Crystal record: BaP2O6 (P-31m)

BaP2O6 was built from RaAs2O6 (P-31m; itself a constructed crystal) by replacing As by P, then replacing Ra by Ba.

Structure relaxed by r2SCAN in our DFT code. Also run on that structure: the hybrid HSE06 (VASP). Relaxed separately: PBEsol (our DFT code) and the machine-learned potential PET-MAD-S 1.6.

Computing times, on virtual CPUs of a shared AMD EPYC server
Method | k-points | One run
r2SCAN (our DFT code) | 6×6×4 | 20 s on 1 CPU
PBEsol (our DFT code) | 6×6×4 | 16 s on 1 CPU
r2SCAN+D4 (our DFT code) | 6×6×4 | 17 s on 1 CPU
SCAN+rVV10 (VASP) | 6×6×4 | not given
DSH (VASP) | 3×3×2 | not given
HSE06 (VASP) | 4×4×3 | not given
HSE06+BSE (VASP) | 6×6×4 | not given
PET-MAD-S 1.6 | n/a | under 1 s on 1 CPU
One run is the wall time to compute the 9-atom cell from scratch, at fixed geometry with those k-points, plus any analysis of its bands, orbitals and charges, which differs between methods. One run of DSH (VASP) leaves out the run for its permittivity. Semilocal runs correct the energies, forces and stresses of HSE06 (VASP) for a coarse k-mesh, and a single run's time leaves them out. The time of a method with +BSE in its name includes its semilocal bands and screening, but not the run whose gap it borrows.

The formation energy's elemental references include orthorhombic P. The HSE06 k-mesh is coarse, which can put its gap about 0.05 eV off.

Trigonal, P-31m (No. 162), with a = 4.567 Å, c = 5.869 Å
O 6k (0, 0.3871, 0.336)
P 2d (1/3, 2/3, 1/2)
Ba 1a (0, 0, 0)

Ba has 6 O at 2.65 Å; P has 6 O at 1.71 Å.

Property | r2SCAN | HSE06 | PBEsol | PET-MAD-S 1.6
Band gap (eV) | 5.50 | 6.69 | 5.07 | n/a
Formation energy (eV/atom) | −2.475 | n/a | −2.425 | n/a
Volume per atom (Å³) | 11.78 | n/a | 11.72 | 11.81
Mean static permittivity | 10.0 | n/a | 10.5 | n/a
Bulk modulus (GPa) | n/a | n/a | 145 | 147
Harmonic-mean electron mass (m_e) | 0.634 | 0.620 | 0.592 | n/a
Long-wavelength refractive index | 1.76 | n/a | 1.82 | n/a
Shear modulus (GPa) | n/a | n/a | 78 | 99
Debye temperature from elasticity (K) | n/a | n/a | 597 | 672
Highest TO phonon at Γ (cm⁻¹) | 912 | n/a | 892 | 922

In r2SCAN the gap is indirect; the valence edge is mainly O p. The hybrid DSH in the program VASP disagrees on the band gap, giving 8.61 eV. Excitons were added by the Bethe-Salpeter equation (HSE06+BSE, in VASP), on PBEsol bands moved rigidly to the gap of HSE06. The equation's k-mesh and limited bands can put its refractive index 5% off, or 10% near the absorption edge. HSE06's gap is often 1 to 3 eV too narrow in a wide-gap crystal, and about 1 eV in a thin film, which puts the excitons too low by as much, and an index up to 15% too high. In HSE06+BSE, the mean refractive index at 589 nm is 1.85.

At 0 K, r2SCAN finds no imaginary vibration at the zone centre.